Relaxed structures: CdInSbSe

Superlattices of CdInSbSe and CdInBiSe were built with (10-10) interfaces. Each has n planes of Sb and then n of Bi, and n was varied. Indices refer to the conventional cell of the ordered crystal (R3m). Each stands free: its atoms and lattice relaxed, so the two kinds of layer share one in-plane lattice. The two pure crystals are given unstrained, in the same structure.

CdInSbSe (R3m), relaxed in r2SCAN (VASP):
{"group": "R3m", "cell": {"a": 4.518, "c": 21.878}, "sites": [["Cd", "3a", 0, 0, 0.9952], ["In", "3a", 0, 0, 0.5007], ["Sb", "3a", 0, 0, 0.1232], ["Se", "3a", 0, 0, 0.6223]]}

Cd2In2BiSbSe2 (Pm), 1 + 1 superlattice, relaxed in PBEsol (GPAW):
{"group": "Pm", "cell": {"a": 7.726, "b": 4.513, "c": 7.79, "beta": 109.43}, "sites": [["Bi", "1a", 0.3618, 0, 0.1205], ["Cd", "1a", 0.9719, 0, 0.9892], ["Cd", "1b", 0.9889, 0.5, 0.4978], ["In", "1a", 0.5056, 0, 0.5042], ["In", "1b", 0.5084, 0.5, 0.0003], ["Sb", "1b", 0.3713, 0.5, 0.6242], ["Se", "1a", 0.8696, 0, 0.6214], ["Se", "1b", 0.871, 0.5, 0.1252]]}

Cd2In2BiSbSe2 (Pm), 2 + 2 superlattice, relaxed in r2SCAN (VASP):
{"group": "Pm", "cell": {"a": 9.047, "b": 4.559, "c": 12.804, "beta": 90.58}, "sites": [["Bi", "1a", 0.2436, 0, 0.123], ["Bi", "1b", 0.4937, 0.5, 0.8711], ["Cd", "1a", 0.4921, 0, 0.4961], ["Cd", "1a", 0.9835, 0, 0.9914], ["Cd", "1b", 0.2327, 0.5, 0.7405], ["Cd", "1b", 0.7424, 0.5, 0.2474], ["In", "1a", 0.0011, 0, 0.5], ["In", "1a", 0.5079, 0, 0.0043], ["In", "1b", 0.254, 0.5, 0.2561], ["In", "1b", 0.7533, 0.5, 0.7477], ["Sb", "1a", 0.748, 0, 0.6221], ["Sb", "1b", 0.9971, 0.5, 0.3747], ["Se", "1a", 0.2437, 0, 0.6203], ["Se", "1a", 0.7479, 0, 0.1255], ["Se", "1b", 0.4974, 0.5, 0.3747], ["Se", "1b", 0.9929, 0.5, 0.8706]]}

Cd2In2BiSbSe2 (Pm), 2 + 2 superlattice, relaxed in PBEsol (GPAW):
{"group": "Pm", "cell": {"a": 8.963, "b": 4.519, "c": 12.654, "beta": 90.54}, "sites": [["Bi", "1a", 0.2425, 0, 0.1225], ["Bi", "1b", 0.4926, 0.5, 0.8706], ["Cd", "1a", 0.4913, 0, 0.4958], ["Cd", "1a", 0.9826, 0, 0.9909], ["Cd", "1b", 0.2318, 0.5, 0.7401], ["Cd", "1b", 0.7417, 0.5, 0.2472], ["In", "1a", 0.0014, 0, 0.5], ["In", "1a", 0.5086, 0, 0.0045], ["In", "1b", 0.2545, 0.5, 0.2563], ["In", "1b", 0.7538, 0.5, 0.7476], ["Sb", "1a", 0.747, 0, 0.6215], ["Sb", "1b", 0.9962, 0.5, 0.3742], ["Se", "1a", 0.2449, 0, 0.621], ["Se", "1a", 0.7494, 0, 0.1264], ["Se", "1b", 0.4988, 0.5, 0.3756], ["Se", "1b", 0.994, 0.5, 0.8713]]}

CdInBiSe (R3m), relaxed in PBEsol (GPAW):
{"group": "R3m", "cell": {"a": 4.544, "c": 22.009}, "sites": [["Bi", "3a", 0, 0, 0.8781], ["Cd", "3a", 0, 0, 0.0079], ["In", "3a", 0, 0, 0.4965], ["Se", "3a", 0, 0, 0.3761]]}
